Relaxed structures: Si0.5Ge0.375Sn0.125/Ge on Si0.25Ge0.75(001)

Each layer is strained to the substrate's lattice, and an alloy is one quasirandom cell.

Bulk Si0.5Ge0.375Sn0.125, strained in its (001) plane (12 Ge, 16 Si and 4 Sn atoms), relaxed in r2SCAN+rVV10:
32
Lattice="7.9139 0 0 0 7.9139 0 0 0 11.3592" pbc="T T T"
Ge 7.816 0.027 0.552
Ge 0.003 3.932 0.61
Ge 4.058 0.111 0.728
Si 3.935 3.859 0.779
Si 5.992 0.152 2.072
Ge 5.947 3.81 2.065
Ge 1.946 3.937 2.15
Sn 1.926 7.908 2.163
Sn 6.039 5.963 3.472
Si 5.993 1.956 3.58
Si 1.848 5.827 3.606
Ge 1.943 2.056 3.705
Ge 4.022 1.985 5.035
Si 7.871 1.989 5.027
Si 0.068 5.917 5.097
Sn 3.874 5.931 5.096
Si 0.013 0.026 6.387
Si 7.88 3.927 6.384
Si 3.957 0.103 6.535
Si 4 3.858 6.526
Si 5.978 0.007 7.792
Si 1.945 0.051 7.786
Ge 1.942 3.906 7.781
Si 5.981 3.956 7.788
Si 6.043 5.923 9.086
Ge 1.875 5.965 9.134
Ge 1.934 1.951 9.233
Ge 5.978 2.002 9.19
Ge 3.954 2.02 10.616
Si 7.909 1.988 10.585
Sn 4.006 5.909 10.62
Si 7.862 5.93 10.565

A superlattice of the two layers (67 Ge, 22 Si and 7 Sn atoms), relaxed in r2SCAN:
96
Lattice="7.9139 0 0 0 7.9139 0 0 0 34.1172" pbc="T T T"
Ge 7.824 0.061 0.619
Ge 4.042 0.031 0.679
Ge 0.011 3.914 0.7
Si 3.932 3.942 0.749
Si 5.957 0.153 2.066
Ge 5.918 3.823 2.077
Ge 1.975 3.952 2.176
Sn 1.95 7.906 2.184
Sn 6.039 5.974 3.478
Si 5.956 1.957 3.572
Si 1.852 5.834 3.627
Ge 1.971 2.061 3.71
Si 7.866 1.99 4.992
Ge 4.023 1.986 5.055
Si 0.066 5.921 5.098
Sn 3.881 5.936 5.103
Si 0.011 0.036 6.369
Si 7.876 3.922 6.365
Si 3.958 0.103 6.538
Si 4.003 3.863 6.527
Si 5.982 0.01 7.776
Si 1.942 0.053 7.769
Ge 1.939 3.907 7.763
Si 5.985 3.955 7.774
Si 6.048 5.925 9.06
Ge 1.872 5.968 9.111
Ge 1.935 1.95 9.21
Ge 5.979 2 9.17
Si 7.862 5.931 10.533
Ge 3.956 2.015 10.59
Si 7.91 1.985 10.555
Sn 4.009 5.911 10.59
Ge 7.816 0.023 11.876
Ge 0.002 3.933 11.924
Ge 4.063 0.109 12.063
Si 3.938 3.857 12.098
Si 6.001 0.149 13.4
Ge 5.952 3.81 13.375
Ge 1.944 3.934 13.451
Sn 1.923 7.899 13.484
Sn 6.038 5.954 14.79
Si 6.004 1.962 14.892
Si 1.85 5.812 14.912
Ge 1.933 2.059 15.005
Ge 4.017 1.99 16.303
Si 7.878 1.994 16.343
Si 0.075 5.896 16.393
Sn 3.869 5.912 16.4
Ge 0.024 0.004 17.711
Ge 3.947 0.108 17.837
Ge 7.902 3.931 17.764
Ge 3.982 3.837 17.873
Ge 1.954 0.045 19.217
Ge 5.969 0.006 19.182
Ge 1.959 3.899 19.215
Ge 5.967 3.936 19.244
Ge 5.972 1.957 20.647
Ge 1.98 5.928 20.584
Ge 5.942 5.943 20.616
Ge 1.945 1.973 20.684
Ge 3.967 1.969 22.04
Ge 0.011 5.935 22.031
Ge 3.953 5.936 22.026
Ge 7.906 1.97 22.105
Ge 3.961 3.956 23.455
Ge 7.912 3.97 23.478
Ge 0.001 7.893 23.483
Ge 3.957 7.907 23.46
Ge 1.983 3.96 24.885
Ge 5.931 3.964 24.89
Ge 1.983 7.909 24.885
Ge 5.931 7.905 24.889
Ge 1.976 1.974 26.301
Ge 5.934 1.977 26.307
Ge 1.979 5.94 26.305
Ge 5.931 5.937 26.311
Ge 0.003 1.975 27.732
Ge 3.949 1.977 27.725
Ge 3.953 5.942 27.718
Ge 7.912 5.945 27.725
Ge 0.007 3.966 29.138
Ge 3.942 3.968 29.127
Ge 3.956 7.909 29.144
Ge 7.906 7.912 29.167
Ge 5.924 3.964 30.523
Ge 5.917 0.002 30.588
Ge 1.982 3.983 30.567
Ge 1.987 7.898 30.572
Ge 1.995 1.986 31.945
Ge 5.909 2.017 31.966
Ge 1.984 5.94 32.036
Ge 5.922 5.906 31.978
Ge 0.008 2.008 33.319
Ge 3.936 2.032 33.41
Ge 7.881 5.925 33.42
Ge 3.983 5.898 33.458
